Relaxed crystal structures

TiNbB4 (P6/mmm), relaxed in r2SCAN+rVV10:
{"group": "P6/mmm", "cell": {"a": 3.062, "c": 6.524}, "sites": [["Ti", "1a", 0, 0, 0], ["Nb", "1b", 0, 0, 0.5], ["B", "4h", "1/3", "2/3", 0.2416]]}

NbN (P-6m2), relaxed in r2SCAN+rVV10:
{"group": "P-6m2", "cell": {"a": 2.947, "c": 2.873}, "sites": [["Nb", "1a", 0, 0, 0], ["N", "1d", "1/3", "2/3", 0.5]]}

ZrN (P-6m2), no spin, relaxed in r2SCAN+rVV10:
{"group": "P-6m2", "cell": {"a": 3.123, "c": 2.903}, "sites": [["Zr", "1a", 0, 0, 0], ["N", "1d", "1/3", "2/3", 0.5]]}

ZrNbC2 (R-3m), relaxed in r2SCAN+rVV10:
{"group": "R-3m", "cell": {"a": 3.235, "c": 15.914}, "sites": [["Zr", "3a", 0, 0, 0], ["Nb", "3b", 0, 0, 0.5], ["C", "6c", 0, 0, 0.2461]]}

HfNbB4 (Immm), relaxed in r2SCAN+rVV10:
{"group": "Immm", "cell": {"a": 3.12, "b": 5.388, "c": 6.78}, "sites": [["Hf", "2a", 0, 0, 0], ["Nb", "2c", 0.5, 0.5, 0], ["B", "8l", 0, 0.3337, 0.2499]]}

NbIr (P4/mmm), relaxed in r2SCAN+rVV10:
{"group": "P4/mmm", "cell": {"a": 2.853, "c": 3.86}, "sites": [["Nb", "1a", 0, 0, 0], ["Ir", "1d", 0.5, 0.5, 0.5]]}

HfNbB2 (Amm2), relaxed in r2SCAN+rVV10:
{"group": "Amm2", "cell": {"a": 3.168, "b": 3.381, "c": 9.005}, "sites": [["Hf", "2a", 0, 0, 0], ["Nb", "2b", 0.5, 0, 0.2886], ["B", "2a", 0, 0, 0.7064], ["B", "2b", 0.5, 0, 0.5961]]}

TiNbB2 (Amm2), relaxed in r2SCAN+rVV10:
{"group": "Amm2", "cell": {"a": 3.092, "b": 3.28, "c": 8.632}, "sites": [["Ti", "2a", 0, 0, 0], ["Nb", "2b", 0.5, 0, 0.2907], ["B", "2a", 0, 0, 0.7015], ["B", "2b", 0.5, 0, 0.586]]}

NbW (Cmmm), relaxed in r2SCAN+rVV10:
{"group": "Cmmm", "cell": {"a": 3.21, "b": 4.534, "c": 4.567}, "sites": [["Nb", "2a", 0, 0, 0], ["W", "2c", 0.5, 0, 0.5]]}
